Relaxed surfaces of Co7H (R-3m)

Miller indices refer to the conventional cell with roughly a = 2.5 Å, c = 42.7 Å. A slab's termination, or an adsorbate's site, needn't be the most stable one. Unless it was free, the lattice is the bulk crystal's, which may come from another functional.

A (0001) slab (14 Co and 2 H atoms, net moment 25.5 μB), relaxed in r2SCAN:
16
Lattice="2.5009 0 0 0 4.3317 0 0 0 28.2854" pbc="T T F"
H 0 0.035 7.17
Co 1.25 0.725 8.098
Co 0 2.873 8.136
Co 0 1.447 10.081
Co 1.25 3.61 10.097
Co 0 0 12.125
Co 1.25 2.161 12.125
Co 1.25 0.722 14.143
Co 0 2.888 14.143
Co 0 1.444 16.16
Co 1.25 3.615 16.161
Co 1.25 2.165 18.189
Co 0 4.329 18.204
Co 0 2.903 20.149
Co 1.25 0.718 20.188
H 0 1.408 21.115

A (0001) slab (7 Co and 1 H atoms, net moment 12.8 μB), relaxed in r2SCAN with the first 3 atoms held:
8
Lattice="2.5009 0 0 -1.2505 2.1659 0 0 0 27.1926" pbc="T T F"
Co 0 0 12.12
Co 1.25 0.722 14.143
Co 0 1.444 16.165
H 0 0 7.156
Co 1.25 0.722 8.074
Co 0 1.444 10.096
Co 0 0 18.205
Co 1.25 0.722 20.144
